Ag2CdZrO4 (I-4)

Ag2CdZrO4 was built from K2CdTiO4 (I-4; itself a constructed crystal) by replacing Ti by Zr, then replacing K by Ag.

The geometry is from r2SCAN (our DFT code, 500 eV cutoff) under symmetry constraints. Values from the hybrid HSE06 (our DFT code) and PBEsol (our DFT code) follow a separate relaxation.

Computing times, on virtual CPUs of a shared AMD EPYC server
Method | k-points | One run
r2SCAN (our DFT code) | 6×6×6 | 46 s on 1 CPU
PBEsol (our DFT code) | 6×6×6 | 26 s on 1 CPU
LAK (VASP) | 6×6×6 | not given
HSE06 (our DFT code) | 6×6×6 | 71 s on 4 CPUs
DD-r2SCANH (VASP) | 3×3×3 | not given
One run is the wall time to compute the 8-atom cell from scratch, at fixed geometry with those k-points, plus any analysis of its bands, orbitals and charges, which differs between methods. One run of DD-r2SCANH (VASP) leaves out the run for its permittivity.

The cell's proportions changed by 36% as it relaxed.

{"space_group": "I-4 (No. 82)", "abc_angstrom": [5.152, 5.152, 9.924], "angles": [90, 90, 90], "sites": [["O", "8g", 0.204, 0.2658, 0.3666], ["Ag", "2a", 0, 0, 0], ["Ag", "2d", 0.5, 0, 0.25], ["Zr", "2c", 0, 0.5, 0.25], ["Cd", "2b", 0, 0, 0.5]]}

Zr has 4 O at 1.97 Å; Cd has 4 O at 2.18 Å; Ag has 4 O at 2.35 Å.

At 0 K, r2SCAN finds no imaginary vibration at the zone centre, though PBEsol finds it unstable, with imaginary vibration at the zone centre (down to 28i cm⁻¹).

Band gap (eV): r2SCAN gives 0.61, HSE06 gives 1.79, PBEsol gives 0.11
Formation energy (eV/atom): r2SCAN gives −1.559, HSE06 gives −1.466, PBEsol gives −1.374
Volume per atom (Å³): r2SCAN gives 16.47, HSE06 gives 16.68, PBEsol gives 16.06
Harmonic-mean electron mass (m_e): r2SCAN gives 0.473
Harmonic-mean hole mass (m_e): r2SCAN gives 2.35

In r2SCAN the gap is indirect; the valence edge is mainly Ag d and O p. The hybrid DD-r2SCANH in the program VASP disagrees on the band gap, giving 2.40 eV. AK13 in the program VASP disagrees on the harmonic-mean electron mass, giving 0.592 m_e.